Relaxed point defects in ZnO (P63mc)

Each is one defect in a periodic cell, named by the atoms that it adds and removes. Nearby atoms may have rearranged, and its site needn't be the most stable one. Unless it was free, the lattice is the bulk crystal's, which may come from another functional.

C in place of one O atom (CO35Zn36, charge -2), relaxed in r2SCAN:
72
Lattice="9.7045 0 0 4.8523 8.4044 0 0 0 10.4244" pbc="T T T"
Zn 3.202 1.861 0.029
Zn 6.512 1.857 0.027
Zn 4.87 4.684 0.045
Zn 8.13 4.662 0.015
Zn 11.3 4.66 0.005
Zn 6.468 7.542 0.036
Zn 9.706 7.477 0.009
Zn 12.951 7.531 0.02
Zn 9.704 1.904 0.071
O 6.409 1.849 1.987
C 9.692 1.841 1.99
O 3.292 1.864 1.988
O 4.869 4.674 2.011
O 8.09 4.709 1.978
O 11.348 4.714 1.969
O 6.51 7.444 1.995
O 12.892 7.415 1.98
O 9.698 7.464 1.983
Zn 4.845 0.912 2.629
Zn 8.126 0.938 2.582
Zn 1.571 0.977 2.609
Zn 3.221 3.726 2.581
Zn 6.512 3.712 2.578
Zn 9.73 3.667 2.567
Zn 8.092 6.532 2.629
Zn 11.298 6.532 2.624
Zn 4.854 6.577 2.578
O 1.692 0.903 4.646
O 4.857 0.921 4.607
O 8.03 0.893 4.635
O 3.254 3.744 4.576
O 6.471 3.739 4.574
O 9.717 3.791 4.615
O 4.856 6.531 4.575
O 8.103 6.538 4.609
O 11.311 6.538 4.603
Zn 9.708 1.856 5.026
Zn 3.26 1.886 5.219
Zn 6.467 1.877 5.206
Zn 4.867 4.674 5.204
Zn 8.09 4.665 5.202
Zn 11.342 4.67 5.203
Zn 6.473 7.456 5.209
Zn 9.708 7.471 5.247
Zn 12.944 7.452 5.207
O 9.702 1.866 7.064
O 3.254 1.884 7.195
O 6.448 1.883 7.184
O 4.855 4.672 7.19
O 8.063 4.679 7.18
O 11.349 4.678 7.181
O 12.943 7.445 7.186
O 6.464 7.451 7.187
O 9.702 7.47 7.222
Zn 1.595 0.945 7.749
Zn 8.1 0.942 7.741
Zn 9.703 3.716 7.725
Zn 4.852 0.939 7.846
Zn 3.239 3.738 7.845
Zn 6.469 3.734 7.843
Zn 4.852 6.536 7.846
Zn 8.076 6.532 7.843
Zn 11.325 6.532 7.841
O 1.636 0.945 9.696
O 8.068 0.935 9.686
O 9.712 3.777 9.672
O 4.854 0.946 9.81
O 3.252 3.748 9.814
O 6.478 3.743 9.812
O 4.86 6.549 9.816
O 11.331 6.549 9.804
O 8.077 6.551 9.807

C in place of one O atom (CO35Zn36, atomic moments summing to 1.4 μB), relaxed in r2SCAN:
72
Lattice="9.7045 0 0 4.8523 8.4044 0 0 0 10.4244" pbc="T T T"
Zn 8.123 4.643 0.005
Zn 11.311 4.647 0.025
Zn 4.854 4.672 0
Zn 12.948 7.479 0.002
O 3.252 1.868 1.964
O 6.439 1.893 1.962
C 9.702 1.908 1.975
O 4.814 4.681 1.977
O 8.057 4.71 1.977
O 11.269 4.665 2.007
O 6.489 7.434 1.959
O 9.714 7.481 1.972
O 12.924 7.511 1.987
Zn 1.637 0.902 2.525
Zn 4.851 0.933 2.611
Zn 8.029 0.978 2.637
Zn 3.2 3.735 2.605
Zn 6.448 3.766 2.597
Zn 8.106 6.549 2.621
Zn 11.318 6.535 2.613
Zn 4.843 6.555 2.592
Zn 9.618 3.74 2.685
O 1.621 0.941 4.524
O 4.857 0.942 4.582
O 8.074 0.944 4.602
O 3.23 3.747 4.581
O 6.468 3.752 4.578
O 4.853 6.547 4.57
O 8.096 6.556 4.593
O 11.332 6.55 4.585
O 9.7 3.795 4.658
Zn 3.233 1.877 5.19
Zn 6.46 1.894 5.222
Zn 9.717 1.893 5.175
Zn 4.849 4.681 5.206
Zn 8.063 4.698 5.249
Zn 11.341 4.694 5.244
Zn 6.469 7.486 5.191
Zn 9.718 7.481 5.222
Zn 12.949 7.478 5.214
O 3.251 1.874 7.163
O 6.471 1.875 7.192
O 9.722 1.856 7.156
O 4.85 4.669 7.185
O 8.087 4.662 7.219
O 11.325 4.669 7.218
O 6.475 7.452 7.164
O 9.714 7.47 7.196
O 12.941 7.464 7.188
Zn 1.638 0.92 7.765
Zn 4.855 0.934 7.813
Zn 8.097 0.935 7.784
Zn 3.237 3.731 7.826
Zn 6.461 3.738 7.831
Zn 9.707 3.714 7.814
Zn 4.855 6.535 7.819
Zn 8.093 6.535 7.819
Zn 11.326 6.536 7.838
O 1.695 0.887 9.722
O 4.885 0.933 9.788
O 8.114 0.932 9.761
O 3.236 3.734 9.803
O 6.477 3.745 9.803
O 9.723 3.673 9.795
O 4.859 6.54 9.796
O 8.121 6.51 9.79
O 11.337 6.519 9.814
Zn 9.786 1.779 10.405
Zn 3.264 1.863 10.406
Zn 6.504 1.874 10.404
Zn 6.503 7.444 10.408
Zn 9.719 7.472 10.419

C in place of one O atom (CO35Zn36, charge +2), loosely relaxed in r2SCAN:
72
Lattice="9.7045 0 0 4.8523 8.4044 0 0 0 10.4244" pbc="T T T"
Zn 6.506 1.884 0.044
Zn 4.845 4.67 0.001
Zn 8.101 4.63 0.052
Zn 11.326 4.659 0.066
Zn 12.961 7.476 0.055
Zn 1.864 0.72 1.791
O 3.439 1.844 1.837
O 6.598 7.208 1.82
O 6.562 1.872 2.012
O 8.146 4.55 2.02
O 11.245 4.547 2.04
O 4.811 4.671 1.97
O 9.787 7.422 1.959
O 13.004 7.58 2.036
Zn 4.959 0.872 2.577
Zn 3.225 3.663 2.56
Zn 6.432 3.756 2.592
Zn 8.22 6.431 2.584
Zn 4.9 6.547 2.559
Zn 11.397 6.473 2.579
Zn 8.13 1.023 2.76
Zn 9.638 3.547 2.756
C 10.328 1.538 3.023
O 1.036 1.279 4.214
O 3.171 3.75 4.545
O 4.823 6.608 4.542
O 11.327 6.555 4.544
O 4.793 0.938 4.551
O 6.387 3.793 4.569
O 8.069 6.621 4.551
O 7.988 0.99 4.718
O 9.607 3.845 4.729
Zn 6.367 1.944 5.22
Zn 4.776 4.734 5.172
Zn 11.283 4.719 5.21
Zn 7.968 4.757 5.219
Zn 6.443 7.342 5.222
Zn 9.731 7.478 5.193
Zn 12.899 7.501 5.214
Zn 3.393 2.008 5.263
Zn 9.39 2.09 5.512
O 4.821 4.683 7.141
O 3.216 1.87 7.177
O 6.438 1.912 7.186
O 8.028 4.68 7.187
O 11.305 4.691 7.181
O 6.46 7.494 7.155
O 9.72 7.466 7.159
O 12.915 7.483 7.18
O 9.692 1.882 7.413
Zn 1.654 0.912 7.822
Zn 4.867 0.91 7.788
Zn 7.973 0.903 7.832
Zn 3.207 3.783 7.801
Zn 6.416 3.766 7.842
Zn 9.674 3.863 7.832
Zn 4.804 6.535 7.778
Zn 8.112 6.541 7.776
Zn 11.323 6.538 7.855
O 4.96 0.89 9.746
O 4.817 6.521 9.742
O 8.19 6.462 9.737
O 8.104 0.925 9.821
O 6.47 3.74 9.816
O 9.726 3.728 9.818
O 3.224 3.763 9.762
O 11.382 6.507 9.828
O 1.714 0.86 9.909
Zn 9.758 1.84 9.949
Zn 3.423 1.924 10.284
Zn 6.514 7.249 10.265
Zn 9.758 7.445 10.414

C in place of one O atom (CO35Zn36, charge +4), loosely relaxed in r2SCAN:
72
Lattice="9.7045 0 0 4.8523 8.4044 0 0 0 10.4244" pbc="T T T"
Zn 6.511 1.896 0.02
Zn 8.089 4.627 0.023
Zn 4.861 4.67 0.004
Zn 11.348 4.699 0.023
Zn 12.933 7.446 0.025
Zn 2.19 0.593 1.625
O 3.38 1.955 1.837
O 6.467 7.281 1.826
O 6.534 1.889 1.998
O 8.1 4.6 1.998
O 11.306 4.646 2.004
O 4.84 4.673 1.971
O 9.675 7.488 1.969
O 12.95 7.497 2.008
Zn 4.913 0.946 2.579
Zn 3.241 3.755 2.593
Zn 6.433 3.754 2.61
Zn 4.835 6.517 2.593
Zn 8.109 6.473 2.583
Zn 11.302 6.545 2.576
Zn 7.918 0.834 2.727
Zn 9.708 3.922 2.714
C 10.065 1.666 3.154
O 1.163 1.202 3.856
O 4.827 0.936 4.545
O 8.078 6.568 4.547
O 11.309 6.55 4.54
O 3.176 3.741 4.561
O 6.44 3.761 4.577
O 4.824 6.59 4.56
O 8.093 0.982 4.658
O 9.666 3.713 4.65
Zn 6.408 1.91 5.214
Zn 4.811 4.698 5.161
Zn 8.028 4.715 5.216
Zn 11.31 4.722 5.24
Zn 9.713 7.475 5.202
Zn 12.897 7.463 5.24
Zn 3.526 2.058 5.347
Zn 6.456 7.134 5.345
Zn 9.242 2.142 5.678
O 4.854 4.659 7.117
O 3.243 1.869 7.22
O 6.486 1.878 7.167
O 8.083 4.636 7.169
O 11.3 4.684 7.183
O 6.469 7.449 7.224
O 9.707 7.465 7.155
O 12.914 7.474 7.182
O 9.709 1.86 7.478
Zn 1.689 0.882 7.82
Zn 4.9 0.894 7.805
Zn 6.442 3.74 7.831
Zn 3.224 3.802 7.785
Zn 4.781 6.495 7.784
Zn 8.144 6.5 7.802
Zn 11.308 6.541 7.842
Zn 7.97 0.855 7.91
Zn 9.711 3.862 7.915
O 3.231 3.819 9.737
O 4.781 6.506 9.736
O 4.95 0.912 9.762
O 6.471 3.741 9.797
O 8.167 6.467 9.76
O 11.332 6.539 9.808
O 8.116 0.918 9.876
O 9.74 3.726 9.882
O 1.734 0.867 9.953
Zn 9.77 1.834 9.957
Zn 3.448 2.003 10.212
Zn 6.468 7.22 10.199
Zn 9.725 7.469 10.412

C in place of one O atom (CO35Zn36, charge -1, atomic moments summing to 0.7 μB), relaxed in r2SCAN:
72
Lattice="9.7045 0 0 4.8523 8.4044 0 0 0 10.4244" pbc="T T T"
Zn 3.231 1.865 0.016
Zn 6.531 1.871 0.02
Zn 9.779 1.926 0.012
Zn 4.858 4.679 0.022
Zn 11.31 4.679 0.009
Zn 9.724 7.488 0.003
Zn 12.968 7.534 0.021
O 3.226 1.831 1.995
O 6.484 1.85 1.998
C 9.716 1.879 1.951
O 4.817 4.648 1.993
O 8.03 4.738 1.952
O 11.289 4.696 1.987
O 6.496 7.39 1.959
O 9.719 7.487 1.98
O 12.925 7.485 1.997
Zn 1.544 0.857 2.578
Zn 4.858 0.944 2.615
Zn 3.178 3.709 2.588
Zn 6.468 3.732 2.586
Zn 9.609 3.719 2.557
Zn 4.844 6.535 2.585
Zn 11.324 6.545 2.619
Zn 8.115 6.554 2.623
Zn 8.146 0.959 2.704
O 1.664 0.914 4.594
O 4.87 0.939 4.592
O 3.243 3.743 4.571
O 6.469 3.745 4.575
O 9.711 3.79 4.586
O 4.855 6.534 4.575
O 8.111 6.555 4.599
O 11.333 6.554 4.596
O 8.058 0.922 4.687
Zn 9.731 1.889 5.111
Zn 3.253 1.879 5.195
Zn 6.462 1.895 5.243
Zn 4.854 4.672 5.208
Zn 8.086 4.681 5.201
Zn 11.337 4.683 5.196
Zn 6.474 7.463 5.204
Zn 9.726 7.486 5.237
Zn 12.955 7.458 5.245
O 9.721 1.881 7.111
O 3.261 1.885 7.172
O 6.465 1.885 7.214
O 4.853 4.674 7.189
O 8.071 4.684 7.174
O 11.349 4.688 7.174
O 6.469 7.457 7.177
O 9.716 7.481 7.212
O 12.949 7.468 7.216
Zn 9.71 3.741 7.743
Zn 1.621 0.942 7.75
Zn 4.854 0.945 7.844
Zn 8.115 0.957 7.777
Zn 3.235 3.737 7.835
Zn 6.47 3.748 7.838
Zn 4.859 6.537 7.842
Zn 8.09 6.543 7.823
Zn 11.33 6.538 7.843
O 1.671 0.933 9.697
O 8.129 0.966 9.741
O 9.718 3.799 9.69
O 4.882 0.959 9.815
O 3.238 3.744 9.809
O 6.475 3.748 9.809
O 4.863 6.547 9.813
O 8.108 6.562 9.787
O 11.354 6.562 9.813
Zn 8.116 4.683 10.409
Zn 6.488 7.512 10.418

C in place of one O atom (CO35Zn36, charge +1, atomic moments summing to 2.2 μB), relaxed in r2SCAN:
72
Lattice="9.7045 0 0 4.8523 8.4044 0 0 0 10.4244" pbc="T T T"
O 3.238 1.867 1.972
O 6.469 1.866 1.974
C 9.702 1.864 1.976
O 4.854 4.671 1.971
O 8.093 4.67 1.972
O 11.325 4.67 1.971
O 6.474 7.474 1.973
O 9.707 7.471 1.976
O 12.937 7.47 1.974
Zn 1.688 0.897 2.631
Zn 4.852 0.926 2.613
Zn 8.019 0.895 2.63
Zn 3.246 3.741 2.611
Zn 6.464 3.743 2.608
Zn 9.708 3.817 2.631
Zn 4.856 6.529 2.608
Zn 8.094 6.54 2.616
Zn 11.315 6.537 2.613
O 1.623 0.936 4.577
O 4.855 0.935 4.578
O 8.085 0.934 4.576
O 3.236 3.736 4.579
O 6.475 3.735 4.578
O 9.708 3.741 4.577
O 4.854 6.542 4.578
O 8.09 6.539 4.581
O 11.324 6.538 4.579
Zn 3.249 1.878 5.22
Zn 6.463 1.878 5.222
Zn 9.707 1.871 5.216
Zn 4.857 4.672 5.211
Zn 8.08 4.676 5.222
Zn 11.338 4.677 5.223
Zn 6.471 7.463 5.218
Zn 9.708 7.473 5.218
Zn 12.943 7.463 5.219
O 3.235 1.868 7.19
O 6.469 1.868 7.191
O 9.706 1.868 7.185
O 4.853 4.669 7.186
O 8.087 4.668 7.192
O 11.323 4.669 7.193
O 6.47 7.47 7.188
O 9.705 7.47 7.189
O 12.941 7.469 7.188
Zn 1.622 0.929 7.8
Zn 4.851 0.93 7.818
Zn 8.082 0.93 7.796
Zn 3.239 3.736 7.819
Zn 6.465 3.736 7.822
Zn 9.703 3.739 7.801
Zn 4.852 6.532 7.82
Zn 8.089 6.537 7.817
Zn 11.319 6.537 7.819
O 1.624 0.942 9.791
O 4.861 0.938 9.797
O 8.097 0.941 9.787
O 3.244 3.741 9.798
O 6.482 3.74 9.8
O 9.716 3.739 9.792
O 4.86 6.545 9.799
O 8.097 6.543 9.795
O 11.329 6.545 9.798
Zn 9.713 1.874 10.33
Zn 3.253 1.878 10.407
Zn 6.473 1.876 10.41
Zn 4.864 4.676 10.416
Zn 8.093 4.682 10.412
Zn 11.341 4.683 10.408
Zn 6.482 7.469 10.412
Zn 9.712 7.477 10.419
Zn 12.947 7.471 10.411

C in place of one O atom (CO35Zn36, charge +3, atomic moments summing to 0.7 μB), relaxed in r2SCAN:
72
Lattice="9.7045 0 0 4.8523 8.4044 0 0 0 10.4244" pbc="T T T"
Zn 6.504 1.883 0.024
Zn 8.108 4.622 0.049
Zn 4.863 4.657 0.01
Zn 11.348 4.677 0.04
Zn 12.945 7.438 0.02
Zn 9.745 7.455 0
Zn 1.842 0.732 1.685
O 3.353 1.882 1.839
O 6.531 7.267 1.832
O 6.513 1.865 1.999
O 8.168 4.556 2.023
O 11.299 4.589 2.013
O 4.858 4.652 1.976
O 9.741 7.448 1.972
O 12.973 7.465 2
Zn 4.868 0.903 2.573
Zn 3.256 3.706 2.572
Zn 6.47 3.742 2.609
Zn 4.886 6.512 2.583
Zn 8.161 6.456 2.573
Zn 11.332 6.468 2.589
Zn 7.851 0.77 2.772
Zn 9.728 3.694 2.752
C 10.458 1.69 3.076
O 1.14 1.347 4.185
O 4.821 0.952 4.548
O 8.074 6.614 4.543
O 3.186 3.757 4.551
O 6.432 3.782 4.578
O 4.832 6.603 4.558
O 11.332 6.572 4.551
O 8.052 0.985 4.667
O 9.642 3.839 4.716
Zn 6.405 1.935 5.225
Zn 4.808 4.713 5.169
Zn 11.315 4.738 5.235
Zn 8.007 4.758 5.231
Zn 9.727 7.486 5.193
Zn 3.473 2.047 5.319
Zn 6.456 7.233 5.311
Zn 12.913 7.484 5.252
Zn 9.363 2.123 5.539
O 4.843 4.668 7.133
O 3.227 1.867 7.209
O 6.457 1.892 7.181
O 8.051 4.671 7.191
O 11.319 4.685 7.191
O 6.468 7.479 7.213
O 9.712 7.466 7.154
O 12.924 7.47 7.197
O 9.692 1.874 7.413
Zn 1.658 0.91 7.825
Zn 4.882 0.9 7.802
Zn 3.227 3.787 7.808
Zn 6.436 3.752 7.839
Zn 9.695 3.864 7.849
Zn 4.804 6.508 7.796
Zn 8.132 6.525 7.81
Zn 11.312 6.538 7.843
Zn 7.978 0.881 7.853
O 4.948 0.895 9.758
O 8.098 0.904 9.838
O 6.484 3.734 9.81
O 9.74 3.734 9.83
O 3.238 3.776 9.762
O 4.814 6.502 9.751
O 8.182 6.46 9.766
O 11.348 6.516 9.808
Zn 9.727 1.853 9.934
O 1.689 0.873 9.95
Zn 3.426 1.944 10.263
Zn 6.502 7.232 10.252

Tl in place of one Zn atom (O36TlZn35, charge +1), loosely relaxed in r2SCAN:
72
Lattice="9.7045 0 0 4.8523 8.4044 0 0 0 10.4244" pbc="T T T"
Zn 3.312 1.88 0.011
Zn 6.419 1.885 0.011
Zn 8.047 4.728 0.013
Zn 11.375 4.729 0.012
Zn 6.502 7.405 0.013
Zn 12.932 7.415 0.013
O 3.226 1.862 1.975
O 6.483 1.863 1.975
O 4.853 4.667 1.961
O 8.095 4.66 1.978
O 11.315 4.66 1.975
O 6.47 7.476 1.977
O 9.707 7.469 1.963
O 12.945 7.479 1.977
O 9.708 1.866 2.156
Zn 4.854 0.926 2.601
Zn 3.241 3.735 2.604
Zn 6.462 3.735 2.606
Zn 4.852 6.525 2.608
Zn 8.095 6.536 2.605
Zn 11.318 6.537 2.601
Zn 1.669 0.9 2.691
Zn 8.039 0.903 2.691
Zn 9.704 3.79 2.691
O 1.628 0.933 4.644
O 4.86 0.933 4.566
O 8.094 0.936 4.644
O 3.246 3.741 4.569
O 6.467 3.74 4.571
O 9.71 3.742 4.644
O 4.857 6.531 4.572
O 8.097 6.541 4.57
O 11.326 6.542 4.566
Zn 3.266 1.884 5.201
Zn 6.456 1.883 5.205
Zn 9.715 1.872 5.247
Zn 4.858 4.671 5.218
Zn 8.067 4.683 5.203
Zn 11.353 4.686 5.201
Zn 6.474 7.445 5.204
Zn 12.947 7.448 5.206
Zn 9.714 7.475 5.202
O 3.255 1.879 7.173
O 6.457 1.88 7.175
O 4.854 4.666 7.192
O 8.066 4.675 7.174
O 11.346 4.676 7.173
O 6.468 7.445 7.174
O 12.947 7.448 7.176
O 9.708 7.469 7.174
O 9.71 1.867 7.26
Zn 1.66 0.907 7.72
Zn 8.052 0.91 7.725
Zn 9.706 3.781 7.716
Zn 4.855 0.926 7.799
Zn 3.241 3.734 7.816
Zn 6.465 3.734 7.817
Zn 4.853 6.527 7.816
Zn 8.095 6.537 7.797
Zn 11.32 6.537 7.8
O 1.77 0.845 9.723
O 7.962 0.858 9.727
O 9.708 3.917 9.721
O 4.865 0.925 9.772
O 3.233 3.732 9.797
O 6.482 3.737 9.798
O 4.861 6.543 9.797
O 8.112 6.549 9.77
O 11.323 6.552 9.773
Tl 9.728 1.881 10.418
Zn 4.857 4.67 10.416
Zn 9.718 7.477 10.416

Tl in place of one Zn atom (O36TlZn35, charge -1), loosely relaxed in r2SCAN:
72
Lattice="9.7045 0 0 4.8523 8.4044 0 0 0 10.4244" pbc="T T T"
Tl 9.727 1.873 0.161
O 3.231 1.861 1.958
O 6.477 1.862 1.958
O 4.854 4.669 1.961
O 8.097 4.667 1.963
O 11.315 4.668 1.959
O 6.474 7.476 1.962
O 9.705 7.471 1.953
O 12.937 7.478 1.959
Zn 4.853 0.931 2.569
Zn 3.229 3.731 2.568
Zn 6.475 3.731 2.572
Zn 4.851 6.542 2.57
Zn 8.091 6.536 2.57
Zn 11.319 6.537 2.57
Zn 1.679 0.897 2.693
Zn 8.026 0.897 2.694
O 9.704 1.861 2.731
Zn 9.706 3.798 2.692
O 4.853 0.924 4.537
O 3.248 3.745 4.539
O 6.457 3.742 4.543
O 4.851 6.523 4.542
O 8.096 6.542 4.539
O 11.312 6.544 4.538
O 1.704 0.887 4.674
O 8.003 0.886 4.676
O 9.707 3.835 4.673
Zn 9.707 1.869 5.021
Zn 3.277 1.892 5.202
Zn 6.43 1.889 5.205
Zn 4.853 4.671 5.206
Zn 8.051 4.695 5.204
Zn 11.361 4.697 5.205
Zn 6.472 7.427 5.202
Zn 12.937 7.427 5.205
Zn 9.704 7.473 5.201
O 9.699 1.866 7.061
O 3.267 1.895 7.158
O 6.425 1.886 7.163
O 4.849 4.667 7.177
O 8.038 4.683 7.161
O 11.358 4.685 7.161
O 6.457 7.42 7.158
O 12.935 7.423 7.162
O 9.696 7.466 7.176
Zn 1.61 0.93 7.674
Zn 8.081 0.93 7.682
Zn 9.697 3.73 7.679
Zn 4.839 0.925 7.834
Zn 3.233 3.735 7.823
Zn 6.458 3.729 7.825
Zn 4.843 6.53 7.825
Zn 8.079 6.532 7.838
Zn 11.309 6.532 7.835
O 1.855 0.804 9.592
O 7.892 0.822 9.609
O 9.712 3.992 9.598
O 4.86 0.932 9.797
O 3.246 3.742 9.798
O 6.469 3.738 9.8
O 4.854 6.535 9.8
O 8.088 6.534 9.8
O 11.323 6.542 9.799
Zn 3.25 1.866 10.399
Zn 6.472 1.86 10.399
Zn 4.86 4.673 10.414
Zn 8.099 4.675 10.404
Zn 11.327 4.682 10.4
Zn 6.482 7.475 10.404
Zn 9.703 7.471 10.397
Zn 12.933 7.476 10.4

Tl in place of one Zn atom (O36TlZn35, atomic moments summing to 0.8 μB), loosely relaxed in r2SCAN:
72
Lattice="9.7045 0 0 4.8523 8.4044 0 0 0 10.4244" pbc="T T T"
Tl 9.724 1.882 0.049
O 3.226 1.862 1.964
O 6.474 1.863 1.961
O 4.851 4.668 1.96
O 8.091 4.664 1.967
O 11.314 4.664 1.964
O 6.469 7.474 1.967
O 9.704 7.47 1.954
O 12.939 7.476 1.961
O 9.7 1.864 2.328
Zn 4.85 0.928 2.578
Zn 3.232 3.732 2.582
Zn 6.465 3.732 2.586
Zn 4.848 6.534 2.586
Zn 8.09 6.537 2.581
Zn 11.317 6.536 2.578
Zn 1.666 0.9 2.681
Zn 8.028 0.899 2.68
Zn 9.701 3.793 2.682
O 4.852 0.927 4.547
O 11.316 6.541 4.548
O 1.648 0.915 4.646
O 8.059 0.918 4.647
O 3.244 3.741 4.551
O 6.46 3.74 4.555
O 9.704 3.772 4.647
O 4.852 6.527 4.555
O 8.096 6.542 4.551
Zn 3.264 1.885 5.198
Zn 6.44 1.883 5.2
Zn 9.708 1.87 5.163
Zn 4.852 4.67 5.21
Zn 8.057 4.687 5.201
Zn 11.352 4.687 5.198
Zn 6.471 7.436 5.201
Zn 12.939 7.439 5.201
Zn 9.708 7.473 5.204
O 3.261 1.886 7.16
O 6.441 1.882 7.162
O 9.707 1.868 7.17
O 4.849 4.667 7.182
O 8.054 4.678 7.163
O 11.351 4.682 7.161
O 6.463 7.435 7.163
O 12.939 7.439 7.163
O 9.701 7.468 7.175
Zn 1.642 0.918 7.705
Zn 8.064 0.92 7.706
Zn 9.704 3.763 7.706
Zn 4.847 0.927 7.818
Zn 3.234 3.734 7.817
Zn 6.461 3.731 7.815
Zn 4.846 6.53 7.816
Zn 8.086 6.534 7.819
Zn 11.315 6.535 7.818
O 1.798 0.828 9.666
O 7.937 0.847 9.671
O 9.704 3.943 9.666
O 4.86 0.93 9.784
O 3.237 3.736 9.795
O 6.468 3.738 9.793
O 4.855 6.534 9.793
O 8.094 6.54 9.785
O 11.324 6.544 9.785
Zn 3.274 1.872 10.414
Zn 6.448 1.875 10.409
Zn 4.854 4.669 10.414
Zn 8.067 4.695 10.416
Zn 11.345 4.7 10.414
Zn 6.484 7.438 10.416
Zn 12.935 7.448 10.409
Zn 9.709 7.472 10.4
